Relaxed structures from a DFT study of interstitial O in a stack of amorphous Al2O3 between TiN(001) electrodes with 5.2 more O per nm²

They can include metastable forms and reference structures, such as a clean host or a free molecule. Learned potentials proposed many of the starting structures, and made any amorphous part.

A periodic cell (Al68N65O115Ti65), relaxed in r2SCAN:
313
Lattice="10.79 0 0 0 10.79 0 0.1492 -0.0123 27.499" pbc="T T T"
Ti 8.803 4.171 0.041
N 0.944 0.537 0.118
N 5.127 1.314 0.144
N 9.284 2.165 0.113
N 2.643 2.973 0.135
N 6.763 3.819 0.131
N 0.138 4.608 0.088
Ti 2.276 5.022 0.066
N 4.29 5.482 0.057
N 8.457 6.345 0.092
Ti 10.601 6.843 0.076
Ti 8.043 8.475 0.065
N 7.594 10.458 0.125
N 1.814 7.153 0.216
N 5.904 7.944 0.168
N 10.094 8.837 0.169
N 3.469 9.595 0.189
N 8.841 4.224 2.118
N 9.677 0.091 2.185
Ti 0.956 0.521 2.22
N 3.044 0.905 2.19
Ti 5.114 1.333 2.206
N 7.186 1.742 2.191
Ti 9.268 2.131 2.18
N 0.554 2.569 2.152
Ti 2.653 2.962 2.212
N 4.699 3.395 2.22
Ti 6.745 3.79 2.187
Ti 0.145 4.6 2.164
N 2.218 5.05 2.176
Ti 4.3 5.465 2.233
N 6.356 5.888 2.151
Ti 8.417 6.316 2.171
N 10.515 6.723 2.174
Ti 1.84 7.155 2.249
N 3.872 7.54 2.224
Ti 5.889 7.964 2.206
N 8.011 8.391 2.161
Ti 10.106 8.849 2.24
N 1.385 9.225 2.211
Ti 3.463 9.624 2.225
N 5.527 10.043 2.195
Ti 7.595 10.478 2.218
Ti 8.852 4.231 4.241
Ti 9.677 0.085 4.317
N 0.957 0.494 4.317
Ti 3.035 0.911 4.332
N 5.115 1.322 4.321
N 9.266 2.151 4.316
Ti 0.533 2.573 4.3
N 2.618 2.977 4.321
N 6.77 3.811 4.331
N 0.13 4.638 4.314
Ti 2.202 5.043 4.297
N 4.285 5.465 4.34
Ti 6.366 5.871 4.341
N 8.434 6.3 4.31
Ti 10.504 6.698 4.279
N 1.791 7.126 4.334
N 5.946 7.96 4.313
Ti 8.029 8.379 4.275
N 10.092 8.79 4.332
Ti 1.364 9.202 4.322
N 3.45 9.618 4.323
Ti 5.537 10.038 4.345
N 7.606 10.454 4.316
Ti 7.194 1.75 4.352
Ti 4.701 3.398 4.354
Ti 3.861 7.535 4.367
N 9.687 0.045 6.416
Ti 0.948 0.462 6.431
Ti 5.087 1.305 6.42
N 0.532 2.569 6.443
Ti 2.569 2.965 6.436
N 8.849 4.226 6.362
N 2.204 5.057 6.45
N 10.494 6.706 6.431
Ti 1.739 7.129 6.428
Ti 5.988 7.977 6.4
N 8.022 8.383 6.407
Ti 3.446 9.616 6.398
Ti 7.637 10.425 6.403
N 3.025 0.892 6.466
N 7.204 1.723 6.479
Ti 9.294 2.183 6.491
N 4.679 3.383 6.477
Ti 6.837 3.82 6.504
Ti 0.073 4.644 6.529
Ti 4.272 5.46 6.465
N 6.37 5.889 6.487
Ti 8.467 6.285 6.468
N 3.871 7.544 6.483
Ti 10.064 8.764 6.458
N 1.365 9.193 6.451
N 5.534 10.032 6.47
N 9.294 1.97 8.437
N 1.002 0.469 8.456
N 5.068 1.307 8.479
N 2.594 2.948 8.457
N 6.632 3.759 8.5
N 0.263 4.678 8.476
N 4.271 5.483 8.525
N 8.357 6.491 8.477
N 1.762 7.116 8.464
N 5.979 7.979 8.517
N 10.068 8.746 8.518
N 3.455 9.612 8.503
N 7.638 10.424 8.534
Ti 7.319 1.623 8.563
Ti 6.461 6 8.581
Ti 3.887 7.619 8.613
Ti 2.997 0.827 8.699
Ti 4.587 3.267 8.664
Ti 2.143 5.132 8.698
Ti 5.518 10.032 8.713
Ti 0.474 2.612 8.833
Ti 1.374 9.139 8.801
Ti 9.779 0.026 8.856
Ti 10.344 6.677 8.944
Ti 7.97 8.43 8.987
Ti 6.938 3.743 10.429
O 10.083 0.093 10.535
O 7.102 1.825 10.458
O 0.763 2.532 10.531
O 4.656 3.627 10.536
O 8.626 4.102 10.522
O 2.438 5.2 10.519
O 6.2 5.699 10.545
O 3.875 7.348 10.498
O 1.54 9.015 10.517
O 3.161 0.916 10.614
Al 4.291 5.553 10.646
O 5.582 9.977 10.561
O 10.151 6.81 10.651
O 7.862 8.392 10.898
Al 2.622 8.127 11.543
Al 2.003 1.895 11.642
Al 4.479 0.188 11.697
Al 6.894 9.6 11.924
Al 9.096 7.521 11.999
Al 7.545 1.331 12.102
Al 9.147 4.308 12.2
Al 1.729 5.031 12.193
O 2.607 3.441 12.332
O 8.243 5.896 12.315
O 3.622 9.415 12.319
O 8.389 10.584 12.299
Al 10.234 10.587 12.296
O 6.407 3.68 12.395
O 10.832 4.634 12.547
O 4.632 5.472 12.495
Al 6.503 5.543 12.462
O 1.975 6.813 12.541
O 10.402 8.821 12.51
O 6.112 0.347 12.58
O 8.844 2.454 12.563
Al 4.469 3.439 12.557
O 1.089 0.76 12.662
O 4.181 1.602 12.849
O 6.056 8.572 13.27
O 8.582 7.97 13.782
Al 4.366 8.768 13.766
O 10.048 0.481 14.211
Al 9.39 2.351 14.217
Al 10.363 8.381 14.241
O 8.989 4.239 14.285
O 1.875 4.997 14.294
O 6.475 5.913 14.317
Al 1.01 1.149 14.44
O 4.311 3.9 14.407
Al 10.825 4.651 14.418
Al 1.896 6.898 14.413
O 3.783 7.233 14.428
Al 4.668 5.652 14.531
O 10.677 6.583 14.48
O 1.442 8.671 14.453
Al 4.163 1.066 14.572
O 0.271 2.798 14.6
Al 7.135 8.283 14.653
O 2.629 1.865 14.774
O 3.892 10.088 14.88
Al 2.663 3.57 15.004
O 8.231 1.642 15.312
Al 7.834 5.151 15.268
O 7.388 9.893 15.472
Al 8.963 10.722 15.563
Al 2.332 9.549 15.664
O 9.89 9.119 15.824
O 1.354 0.171 15.917
O 5.245 1.531 15.891
Al 6.819 2.258 16.041
O 1.539 6.815 16.219
O 6.221 7.926 16.218
O 6.982 3.981 16.259
O 10.687 4.705 16.343
O 8.689 6.312 16.323
Al 10.547 6.462 16.3
O 4.471 5.605 16.415
O 2.327 3.678 16.804
Al 6.977 9.379 17.118
Al 5.542 6.683 17.246
O 2.903 8.767 17.175
O 8.935 0.069 17.433
Al 0.626 3.602 17.456
O 10.843 1.932 17.55
Al 3.57 4.643 17.633
Al 9.866 9.224 17.645
Al 1.38 0.683 17.658
O 3.279 0.947 17.813
Al 5.05 1.528 17.827
O 6.888 1.935 17.787
Al 1.786 7.405 17.821
O 10.55 7.43 17.879
Al 8.332 6.694 18.026
O 8.183 8.46 18.033
O 0.705 9.831 18.044
O 6.798 5.808 18.133
O 5.697 10.139 18.088
O 4.81 3.432 18.162
Al 6.898 3.841 18.161
Al 9.112 1.663 18.339
Al 4.18 9.185 18.27
O 8.752 3.49 18.371
O 2.515 5.852 18.453
O 4.791 7.545 18.566
O 0.419 3.936 19.262
O 9.236 6.111 19.477
O 1.486 0.747 19.567
Al 3.228 1.031 19.636
O 1.498 7.769 19.632
O 5.038 1.268 19.71
Al 9.495 4.363 19.694
Al 1.018 9.798 19.812
O 3.687 9.903 19.799
O 6.623 3.805 19.901
Al 10.492 7.391 19.911
O 4.385 5.317 20.035
O 10.037 9.204 19.99
O 9.285 1.235 20.083
O 3.095 2.784 20.211
Al 4.833 3.496 20.178
Al 2.811 6.27 20.193
Al 5.295 6.905 20.244
Al 5.694 10.341 20.221
O 6.229 8.535 20.444
Al 1.543 3.47 20.598
Al 8.9 10.338 21.032
O 3.76 7.506 21.127
O 7.153 0.169 21.169
O 1.82 5.142 21.154
O 8.946 3.856 21.304
O 6.645 6.212 21.318
O 1.691 9.766 21.446
Al 6.968 4.368 21.538
O 10.635 6.871 21.642
Al 3.415 9.197 21.642
Al 9.71 2.098 21.691
Al 7.077 7.871 21.835
O 0.617 2.693 21.873
O 5.399 3.437 21.942
O 4.886 10.2 21.884
O 8.587 8.729 22.033
O 9.991 0.299 22.266
Al 0.907 5.749 22.504
Al 6.061 0.448 22.663
Al 0.748 10.403 22.824
Al 9.824 7.823 22.928
O 7.327 4.61 23.286
O 9.052 2.421 23.4
O 1.723 0.955 23.508
O 4.756 1.406 23.464
O 2.801 3.678 23.539
O 2.022 6.648 23.5
O 6.442 7.776 23.497
O 0.353 8.818 23.549
O 3.106 9.434 23.491
Al 1.306 2.742 23.646
Al 4.573 3.336 23.558
O 0.128 4.569 23.604
Al 9.027 4.28 23.675
O 8.998 6.491 23.721
O 4.75 5.291 23.781
O 7.338 10.641 23.788
Al 6.335 5.974 23.926
Al 3.366 0.368 24.009
Al 2.053 8.247 24.331
Al 3.184 5.642 24.439
Al 8.528 1.071 24.455
Al 6.95 9.072 24.64
O 0.688 2.866 25.424
O 4.87 3.327 25.414
O 3.563 7.283 25.391
O 9.711 0.234 25.452
O 9.188 4.523 25.511
Al 0.305 4.752 25.512
Al 8.744 6.485 25.508
O 7.429 1.822 25.595
O 6.898 6.03 25.596
O 8.221 8.305 25.614
O 5.638 9.709 25.594
O 3.267 0.768 25.68
O 2.098 5.072 25.704
O 10.619 6.555 25.743
O 1.594 9.141 25.742
Ti 4.868 3.361 27.124
Ti 9.834 0.095 27.213
Ti 3.915 7.521 27.158
Ti 7.305 1.711 27.322
Ti 0.727 2.496 27.276
Ti 5.621 9.979 27.341
Ti 3.22 0.906 27.389
Ti 6.441 5.915 27.432
Ti 1.532 9.263 27.45

A periodic cell (Al68N65O115Ti65), relaxed in r2SCAN:
313
Lattice="10.79 0 0 0 10.79 0 0.1492 -0.0123 27.499" pbc="T T T"
Ti 8.805 4.16 0.009
Ti 8.053 8.488 0.047
N 0.958 0.544 0.119
N 5.139 1.317 0.134
N 9.296 2.176 0.108
N 2.654 2.98 0.132
N 6.786 3.825 0.111
N 0.149 4.612 0.096
Ti 2.291 5.032 0.055
N 4.299 5.491 0.051
N 8.465 6.356 0.093
Ti 10.606 6.849 0.072
N 7.61 10.462 0.117
N 1.825 7.16 0.215
N 5.917 7.952 0.158
N 10.107 8.843 0.165
N 3.48 9.604 0.183
N 8.858 4.233 2.11
N 6.369 5.898 2.134
N 9.693 0.099 2.179
Ti 0.971 0.534 2.219
N 3.059 0.913 2.19
Ti 5.131 1.338 2.19
N 7.201 1.746 2.17
Ti 9.285 2.133 2.189
N 0.572 2.575 2.159
Ti 2.671 2.973 2.208
N 4.714 3.402 2.192
Ti 6.758 3.798 2.186
Ti 0.159 4.605 2.178
N 2.232 5.058 2.17
Ti 4.314 5.477 2.224
Ti 8.432 6.326 2.173
N 10.53 6.735 2.17
Ti 1.853 7.16 2.243
N 3.885 7.553 2.224
Ti 5.906 7.972 2.193
N 8.026 8.401 2.154
Ti 10.117 8.862 2.239
N 1.399 9.235 2.212
Ti 3.478 9.629 2.217
N 5.541 10.048 2.187
Ti 7.611 10.482 2.208
Ti 9.692 0.091 4.312
N 0.978 0.501 4.317
Ti 3.061 0.911 4.335
N 5.136 1.328 4.314
Ti 7.209 1.743 4.306
N 9.281 2.157 4.303
Ti 0.562 2.575 4.315
N 2.643 2.987 4.317
Ti 4.723 3.4 4.321
N 6.787 3.817 4.296
Ti 8.866 4.236 4.267
N 0.149 4.65 4.302
Ti 2.225 5.061 4.297
N 4.301 5.475 4.327
Ti 6.374 5.889 4.297
N 8.449 6.31 4.297
Ti 10.52 6.724 4.277
N 1.81 7.14 4.335
N 5.959 7.969 4.316
Ti 8.035 8.386 4.269
N 10.108 8.805 4.332
Ti 1.392 9.216 4.325
N 3.47 9.629 4.325
Ti 5.551 10.046 4.328
N 7.622 10.463 4.32
Ti 3.881 7.556 4.361
N 9.698 0.078 6.44
Ti 0.971 0.485 6.424
Ti 5.145 1.329 6.424
N 7.217 1.732 6.432
Ti 9.29 2.14 6.431
Ti 2.639 2.979 6.429
Ti 6.797 3.814 6.415
N 8.871 4.234 6.414
Ti 0.143 4.657 6.42
Ti 4.287 5.463 6.449
N 6.379 5.894 6.443
Ti 8.477 6.341 6.412
N 10.511 6.726 6.42
Ti 1.755 7.144 6.444
Ti 6.005 7.98 6.423
N 8.039 8.383 6.418
Ti 3.48 9.629 6.418
Ti 7.638 10.435 6.445
N 3.059 0.908 6.471
N 0.567 2.575 6.457
N 4.715 3.399 6.456
N 2.217 5.062 6.462
N 3.889 7.552 6.486
Ti 10.079 8.795 6.466
N 1.386 9.212 6.456
N 5.555 10.041 6.462
N 9.316 2.142 8.448
N 6.797 3.804 8.424
N 1.013 0.505 8.48
N 5.13 1.328 8.488
N 2.626 2.965 8.484
N 0.162 4.661 8.5
N 4.282 5.471 8.507
N 8.417 6.333 8.494
N 1.776 7.131 8.466
N 5.994 7.977 8.499
N 10.071 8.8 8.519
N 3.486 9.618 8.493
N 7.635 10.411 8.521
Ti 3.898 7.604 8.64
Ti 3.055 0.882 8.691
Ti 8.867 4.209 8.708
Ti 2.146 5.092 8.725
Ti 6.446 5.894 8.661
Ti 7.22 1.729 8.77
Ti 0.603 2.551 8.754
Ti 4.706 3.347 8.797
Ti 1.388 9.195 8.8
Ti 5.561 10.031 8.766
Ti 9.743 0.086 8.888
Ti 10.431 6.767 8.976
Ti 7.987 8.425 9.045
O 8.899 4.099 10.425
O 6.161 5.69 10.432
O 7.212 1.711 10.462
O 2.439 5.202 10.522
O 3.866 7.325 10.513
O 1.543 9.024 10.503
O 10.001 0.14 10.559
O 3.12 0.91 10.581
O 0.64 2.607 10.635
O 4.603 3.606 10.555
O 5.547 9.976 10.571
Al 4.324 5.54 10.717
O 10.158 6.888 10.65
O 7.852 8.49 10.884
Al 10.035 3.412 11.537
Al 2.598 8.125 11.556
Al 4.404 0.148 11.711
Al 2.079 1.885 11.743
Al 8.986 7.463 12.046
Al 6.872 9.69 12.039
Al 6.732 5.005 12.051
Al 7.337 1.586 12.229
O 8.114 5.95 12.228
O 2.652 3.476 12.32
Al 1.777 5.036 12.266
O 3.586 9.393 12.325
O 8.263 10.735 12.398
Al 10.087 10.665 12.376
O 9.038 2.337 12.499
O 0.094 4.567 12.506
O 4.862 5.304 12.49
O 1.985 6.802 12.538
O 10.322 8.888 12.5
O 5.967 0.403 12.597
O 6.407 3.244 12.573
Al 4.505 3.367 12.632
O 1.029 0.819 12.68
O 3.941 1.527 12.833
O 6.034 8.622 13.306
O 8.562 7.959 13.799
Al 4.354 8.757 13.783
Al 9.312 2.436 14.243
Al 10.33 8.378 14.211
O 10.03 0.474 14.254
O 1.839 4.991 14.283
O 4.304 3.907 14.442
O 8.945 4.206 14.438
Al 10.726 4.662 14.384
Al 1.895 6.882 14.429
O 3.791 7.182 14.377
O 1.432 8.651 14.425
Al 0.949 1.173 14.478
Al 4.783 5.655 14.511
O 10.666 6.574 14.467
Al 4.067 1.035 14.595
O 0.215 2.812 14.615
O 6.517 6.126 14.607
Al 7.055 8.041 14.668
O 2.571 1.906 14.816
O 3.831 10.065 14.89
Al 2.654 3.611 15.053
O 8.075 1.596 15.158
Al 7.822 5.165 15.34
O 7.371 9.783 15.464
Al 8.877 10.688 15.502
Al 2.278 9.525 15.669
O 9.899 9.102 15.807
O 1.341 0.167 15.932
O 5.172 1.526 15.888
Al 6.749 2.261 16.009
O 1.533 6.833 16.223
O 6.931 3.975 16.29
Al 10.536 6.483 16.304
O 6.095 7.982 16.316
O 10.693 4.737 16.37
O 4.421 5.597 16.434
O 8.693 6.342 16.377
O 2.312 3.684 16.838
Al 6.938 9.37 17.113
O 2.863 8.779 17.198
Al 5.493 6.667 17.265
O 8.927 0.107 17.377
Al 0.613 3.624 17.465
O 10.848 1.95 17.568
Al 9.851 9.244 17.59
Al 1.371 0.692 17.668
Al 3.548 4.65 17.658
O 3.255 0.957 17.835
Al 5.015 1.538 17.828
O 6.838 1.926 17.761
Al 1.77 7.401 17.837
O 10.571 7.456 17.901
Al 8.289 6.724 18.053
O 8.184 8.496 18.05
O 0.656 9.866 18.072
O 5.686 10.131 18.143
O 4.779 3.431 18.192
Al 6.875 3.82 18.159
O 6.769 5.82 18.163
Al 9.138 1.657 18.332
Al 4.165 9.164 18.277
O 8.731 3.47 18.381
O 2.478 5.842 18.48
O 4.723 7.514 18.606
O 0.394 3.945 19.279
O 9.217 6.126 19.483
O 1.473 0.756 19.594
Al 3.212 1.032 19.654
O 5.019 1.278 19.727
Al 9.47 4.374 19.686
O 1.5 7.783 19.655
Al 1.003 9.807 19.827
O 3.67 9.898 19.807
O 6.616 3.8 19.908
Al 10.487 7.407 19.896
O 9.29 1.231 20.088
O 4.368 5.306 20.065
O 10.042 9.207 20.063
O 3.082 2.781 20.242
Al 4.822 3.48 20.179
Al 2.801 6.277 20.204
Al 5.686 10.34 20.192
Al 5.278 6.891 20.257
O 6.216 8.522 20.447
Al 1.529 3.475 20.593
Al 8.895 10.34 21.039
O 7.148 0.167 21.158
O 1.815 5.14 21.169
O 3.752 7.498 21.164
O 8.942 3.869 21.315
O 6.628 6.205 21.352
Al 6.958 4.363 21.54
O 1.689 9.779 21.463
O 10.622 6.872 21.639
Al 3.413 9.2 21.629
Al 9.707 2.106 21.684
Al 7.059 7.874 21.836
O 0.613 2.699 21.882
O 4.883 10.202 21.881
O 5.403 3.421 21.951
O 8.559 8.738 22.067
O 9.966 0.311 22.298
Al 0.891 5.757 22.496
Al 6.056 0.457 22.639
Al 0.735 10.415 22.823
Al 9.815 7.827 22.915
O 7.323 4.604 23.295
O 9.06 2.437 23.402
O 1.719 0.961 23.516
O 4.752 1.406 23.468
O 2.005 6.643 23.509
O 6.434 7.778 23.506
O 3.108 9.432 23.496
Al 1.306 2.748 23.635
Al 4.581 3.33 23.558
O 2.804 3.694 23.566
O 0.131 4.572 23.612
O 0.343 8.824 23.552
Al 9.029 4.292 23.653
O 9.007 6.482 23.721
O 4.754 5.282 23.786
O 7.33 10.656 23.782
Al 6.335 5.976 23.912
Al 3.366 0.364 23.995
Al 2.034 8.253 24.304
Al 8.542 1.069 24.427
Al 3.171 5.609 24.408
Al 6.955 9.082 24.621
O 9.723 0.241 25.447
O 0.696 2.871 25.429
O 4.881 3.322 25.419
O 3.579 7.27 25.387
O 9.194 4.523 25.518
Al 0.309 4.759 25.505
Al 8.745 6.492 25.5
O 7.454 1.815 25.591
O 6.904 6.036 25.591
O 8.227 8.315 25.607
O 5.648 9.713 25.592
O 3.269 0.767 25.672
O 2.099 5.08 25.71
O 10.622 6.558 25.746
O 1.602 9.126 25.742
Ti 4.883 3.368 27.125
Ti 3.928 7.521 27.128
Ti 9.85 0.103 27.202
Ti 7.321 1.713 27.312
Ti 0.74 2.51 27.266
Ti 5.629 9.985 27.332
Ti 3.229 0.913 27.375
Ti 6.461 5.923 27.425
Ti 1.546 9.268 27.444

A periodic cell (Al68N65O114Ti65), relaxed in r2SCAN:
312
Lattice="10.79 0 0 0 10.79 0 0.1492 -0.0123 27.499" pbc="T T T"
N 0.96 0.532 0.147
N 9.313 2.155 0.144
N 2.659 2.968 0.148
N 6.786 3.811 0.135
Ti 8.829 4.176 0.059
N 0.164 4.603 0.104
Ti 2.3 5.02 0.088
N 4.315 5.459 0.089
N 8.482 6.339 0.109
Ti 10.622 6.845 0.086
Ti 8.058 8.457 0.089
N 7.624 10.457 0.15
N 5.145 1.312 0.151
N 1.83 7.151 0.245
N 5.938 7.948 0.197
N 10.116 8.83 0.202
N 3.491 9.605 0.213
N 8.868 4.219 2.135
N 9.701 0.087 2.24
Ti 0.978 0.527 2.246
N 3.064 0.905 2.213
Ti 5.138 1.327 2.223
N 7.213 1.737 2.208
Ti 9.296 2.13 2.208
N 0.579 2.567 2.198
Ti 2.671 2.962 2.226
N 4.723 3.39 2.227
Ti 6.774 3.783 2.2
Ti 0.167 4.591 2.191
N 2.24 5.046 2.196
Ti 4.325 5.455 2.24
N 6.383 5.883 2.161
Ti 8.449 6.306 2.193
N 10.537 6.72 2.206
N 3.897 7.539 2.23
Ti 5.917 7.97 2.229
N 8.037 8.39 2.191
N 1.407 9.226 2.238
Ti 3.487 9.627 2.249
N 5.555 10.042 2.215
Ti 7.621 10.477 2.235
Ti 1.859 7.145 2.273
Ti 10.124 8.855 2.275
N 0.987 0.491 4.334
N 5.143 1.323 4.332
N 9.288 2.155 4.345
N 2.654 2.978 4.33
Ti 4.727 3.396 4.348
N 6.795 3.81 4.334
Ti 8.87 4.237 4.259
N 0.157 4.642 4.337
Ti 2.241 5.049 4.316
Ti 6.388 5.868 4.314
N 8.455 6.3 4.337
Ti 10.526 6.703 4.345
N 5.97 7.953 4.342
Ti 8.042 8.363 4.304
N 10.116 8.788 4.347
Ti 1.398 9.2 4.346
N 3.481 9.618 4.342
N 7.63 10.456 4.344
Ti 9.691 0.082 4.399
Ti 3.075 0.912 4.364
Ti 7.216 1.749 4.365
Ti 0.561 2.575 4.383
N 4.314 5.464 4.357
N 1.82 7.128 4.357
Ti 3.893 7.531 4.381
Ti 5.569 10.04 4.359
Ti 1.026 0.449 6.437
Ti 5.13 1.33 6.421
Ti 2.64 3.001 6.435
N 8.869 4.228 6.382
Ti 1.813 7.131 6.45
Ti 6.002 7.953 6.442
Ti 10.094 8.746 6.432
Ti 3.494 9.605 6.422
N 9.711 0.065 6.5
N 3.071 0.9 6.496
N 7.22 1.738 6.496
Ti 9.289 2.215 6.497
N 0.578 2.576 6.486
N 4.712 3.391 6.46
Ti 6.833 3.823 6.493
Ti 0.095 4.664 6.507
N 2.241 5.061 6.476
Ti 4.334 5.449 6.482
N 6.387 5.874 6.494
Ti 8.443 6.259 6.505
N 10.51 6.706 6.516
N 3.909 7.533 6.511
N 8.04 8.374 6.455
N 1.404 9.187 6.465
N 5.559 10.032 6.487
Ti 7.613 10.426 6.456
N 1.027 0.441 8.473
N 5.149 1.331 8.542
N 2.634 2.972 8.496
N 6.662 3.768 8.465
N 0.278 4.676 8.532
N 8.384 6.432 8.512
N 1.793 7.115 8.488
N 5.991 7.961 8.523
N 3.489 9.603 8.517
N 7.637 10.413 8.511
Ti 9.777 10.727 8.544
Ti 7.161 1.808 8.633
N 9.359 2.06 8.574
Ti 0.655 2.652 8.555
N 4.332 5.459 8.569
N 10.091 8.745 8.566
Ti 3.041 0.833 8.664
Ti 2.184 5.137 8.742
Ti 10.417 6.73 8.705
Ti 3.964 7.61 8.653
Ti 5.562 10.056 8.731
Ti 4.667 3.311 8.841
Ti 6.511 5.762 8.77
Ti 1.422 9.146 8.821
Ti 7.941 8.413 8.907
O 7.488 1.833 10.45
Ti 9.481 1.951 10.498
O 0.534 2.539 10.523
O 3.899 7.318 10.535
O 1.523 8.995 10.541
O 5.488 9.963 10.546
O 9.945 0.227 10.552
O 3.077 0.932 10.602
O 4.583 3.549 10.615
O 2.465 5.196 10.559
O 6.178 5.673 10.59
Al 4.33 5.512 10.702
O 10.146 6.733 10.694
O 7.832 8.529 10.845
Al 9.757 5.254 11.508
Al 2.626 8.102 11.541
Al 1.898 1.901 11.595
Al 4.332 0.17 11.706
Al 8.997 7.704 11.912
Al 6.836 9.765 11.877
O 8.242 5.771 12.053
Al 7.242 1.68 12.229
O 8.98 2.446 12.328
O 2.578 3.369 12.318
Al 1.905 5.011 12.29
O 3.564 9.397 12.342
O 5.969 0.469 12.424
Al 6.586 5.108 12.358
O 8.255 10.749 12.417
Al 10.091 10.656 12.402
O 0.175 4.643 12.493
O 4.647 5.268 12.515
O 10.309 8.897 12.473
O 1.004 0.793 12.642
Al 4.425 3.29 12.624
O 6.354 3.275 12.633
O 2.011 6.8 12.564
O 3.984 1.488 12.943
O 6.033 8.697 13.235
O 8.542 7.855 13.688
Al 4.353 8.768 13.776
Al 9.331 2.494 14.067
O 10.021 0.532 14.19
O 6.516 5.788 14.19
Al 10.347 8.337 14.18
O 8.993 4.256 14.339
O 1.898 4.976 14.318
Al 0.959 1.205 14.441
Al 10.797 4.638 14.405
O 10.668 6.554 14.439
Al 1.919 6.888 14.424
O 3.822 7.191 14.407
O 1.411 8.654 14.392
O 0.216 2.824 14.526
O 4.296 3.843 14.476
Al 4.722 5.59 14.486
Al 7.126 8.314 14.557
Al 4.047 1.051 14.663
O 2.551 1.918 14.92
O 3.829 10.06 14.916
O 8.081 1.691 15.037
Al 2.697 3.617 15.187
Al 7.828 5.147 15.255
Al 8.873 0.005 15.445
O 7.34 9.912 15.39
Al 2.245 9.537 15.638
O 9.813 9.128 15.697
O 1.273 0.156 15.894
O 5.229 1.509 15.896
Al 6.778 2.307 15.968
O 6.224 7.911 16.112
O 1.5 6.873 16.194
O 6.95 4.016 16.274
O 8.674 6.313 16.316
Al 10.524 6.454 16.276
O 10.733 4.713 16.351
O 4.466 5.588 16.439
O 2.367 3.725 16.962
Al 6.912 9.393 17.023
Al 5.529 6.719 17.188
O 2.791 8.822 17.188
O 8.923 0.139 17.289
Al 0.64 3.647 17.524
Al 9.8 9.261 17.493
Al 1.32 0.69 17.636
O 10.832 1.982 17.561
O 6.968 1.925 17.723
O 3.289 0.859 17.795
Al 5.102 1.446 17.799
Al 3.637 4.709 17.817
Al 1.699 7.457 17.811
O 10.484 7.47 17.827
Al 8.327 6.748 18.01
O 8.141 8.526 17.963
O 0.575 9.872 18.036
O 5.646 10.219 17.957
O 4.867 3.36 18.141
Al 6.881 3.854 18.145
O 6.77 5.888 18.156
Al 4.115 9.294 18.205
Al 9.03 1.7 18.291
O 8.739 3.551 18.368
O 2.406 5.928 18.436
O 4.774 7.648 18.464
O 0.399 3.985 19.317
O 1.477 0.727 19.538
O 9.207 6.165 19.488
Al 3.208 1.034 19.601
O 1.423 7.84 19.622
O 5.035 1.278 19.72
Al 9.469 4.409 19.706
O 4.339 5.302 19.752
Al 0.934 9.807 19.796
O 3.73 9.922 19.817
O 6.619 3.797 19.894
Al 10.445 7.432 19.946
O 9.209 1.244 20.044
Al 4.851 3.391 20.128
Al 2.765 6.294 20.146
Al 5.29 6.917 20.093
O 9.988 9.215 20.07
O 3.068 2.787 20.155
Al 5.643 10.327 20.274
O 6.217 8.544 20.386
Al 1.54 3.489 20.635
Al 8.832 10.34 21.027
O 3.756 7.486 21.055
O 7.102 0.174 21.198
O 1.868 5.164 21.186
O 8.908 3.891 21.31
O 6.553 6.213 21.254
O 1.66 9.778 21.423
Al 6.907 4.395 21.529
Al 3.383 9.179 21.629
Al 9.643 2.125 21.658
O 10.651 6.864 21.666
O 0.561 2.68 21.846
Al 6.982 7.857 21.822
O 5.328 3.486 21.911
O 4.888 10.114 21.941
O 8.505 8.697 22.037
O 9.911 0.326 22.247
Al 0.955 5.764 22.545
Al 6.036 0.404 22.713
Al 0.673 10.442 22.757
Al 9.755 7.798 22.905
O 7.285 4.636 23.274
O 4.723 1.387 23.44
O 9.033 2.448 23.398
O 2.755 3.523 23.424
O 1.638 0.929 23.519
Al 4.497 3.339 23.536
O 6.417 7.744 23.512
O 0.246 8.867 23.513
O 3.034 9.443 23.478
Al 1.24 2.721 23.624
O 0.145 4.571 23.606
O 2.022 6.724 23.569
Al 9.009 4.326 23.663
O 9.007 6.447 23.733
O 4.683 5.298 23.802
O 7.343 10.627 23.81
Al 3.303 0.388 23.997
Al 6.286 5.954 23.981
Al 1.853 8.363 24.255
Al 8.531 1.081 24.453
Al 3.245 5.866 24.583
Al 6.959 9.045 24.653
O 0.689 2.867 25.435
O 4.859 3.315 25.398
O 9.722 0.244 25.454
O 9.203 4.525 25.516
Al 0.332 4.752 25.512
Al 8.748 6.464 25.528
O 3.746 7.318 25.513
O 7.446 1.818 25.614
O 6.903 6.014 25.623
O 8.237 8.286 25.623
O 5.671 9.716 25.616
O 3.249 0.757 25.679
O 2.138 5.08 25.696
O 10.636 6.556 25.755
O 1.569 9.112 25.765
Ti 4.883 3.351 27.109
Ti 9.853 0.087 27.211
Ti 7.33 1.714 27.342
Ti 0.745 2.492 27.271
Ti 3.98 7.537 27.27
Ti 3.239 0.897 27.392
Ti 5.654 9.989 27.357
Ti 6.467 5.889 27.478
Ti 1.558 9.252 27.483
